Tetragonal CsTiI2Cl from first principles

This crystal was built from CsTiCl3 (Pm-3m; itself a randomly generated crystal) by replacing 66.7% of the Cl by I in an ordered pattern.

GPAW relaxed the cell in PBEsol, with GPAW's PBE PAW data sets, plane waves to 550 eV, Gaussian smearing of 0.1 eV. That geometry also served for RPBE (VASP). A copy was also relaxed with the machine-learned potential SevenNet-l3i5.

Computing times, on virtual CPUs of a shared server
Method | k-points | One run
PBEsol (GPAW) | 8×8×8 | 1.9 min on 8 CPUs
RPBE (VASP) | 8×8×8 | not given
SevenNet-l3i5 | n/a | under 1 s on 1 CPU
One run is the wall time to compute the 5-atom cell from scratch, at fixed geometry with those k-points, plus any analysis of its bands, orbitals and charges, which differs between methods.

The density of states is a broadened average over interpolated bands, and can be 20% or more from the value at the Fermi level itself. PBEsol often misses the gap of magnetic compounds like this one. The formation energy's elemental references include the I2 molecule. Bulk CsTiI2Cl was computed with parallel spins. At its relaxed geometry under PBEsol, one antiparallel start ends about 65 meV per magnetic atom higher, and no other order was tried.

data_CsTiI2Cl
_symmetry_space_group_name_H-M 'P4/mmm'
_symmetry_Int_Tables_number 123
_cell_length_a 5.828
_cell_length_b 5.828
_cell_length_c 4.859
_cell_angle_alpha 90
_cell_angle_beta 90
_cell_angle_gamma 90
loop_
_atom_site_label
_atom_site_fract_x
_atom_site_fract_y
_atom_site_fract_z
I1 0 0.5 0.5
Cl1 0.5 0.5 0
Ti1 0.5 0.5 0.5
Cs1 0 0 0

Property | PBEsol | SevenNet-l3i5 | RPBE
Formation energy (eV/atom) | −1.326 | −1.253 | n/a
Spin moment per atom (μB) | 0.40 | n/a | 0.40
Volume per atom (Å³) | 33.01 | 35.75 | n/a
Bulk modulus (GPa) | n/a | 23 | n/a
Density of states within 0.4 eV of E_F (states/eV per atom) | 0.61 | n/a | 0.53

It has no band gap in PBEsol, and the states at the Fermi level are mainly Ti d.

At 0 K, SevenNet-l3i5 finds no imaginary vibration in a supercell of 40 atoms.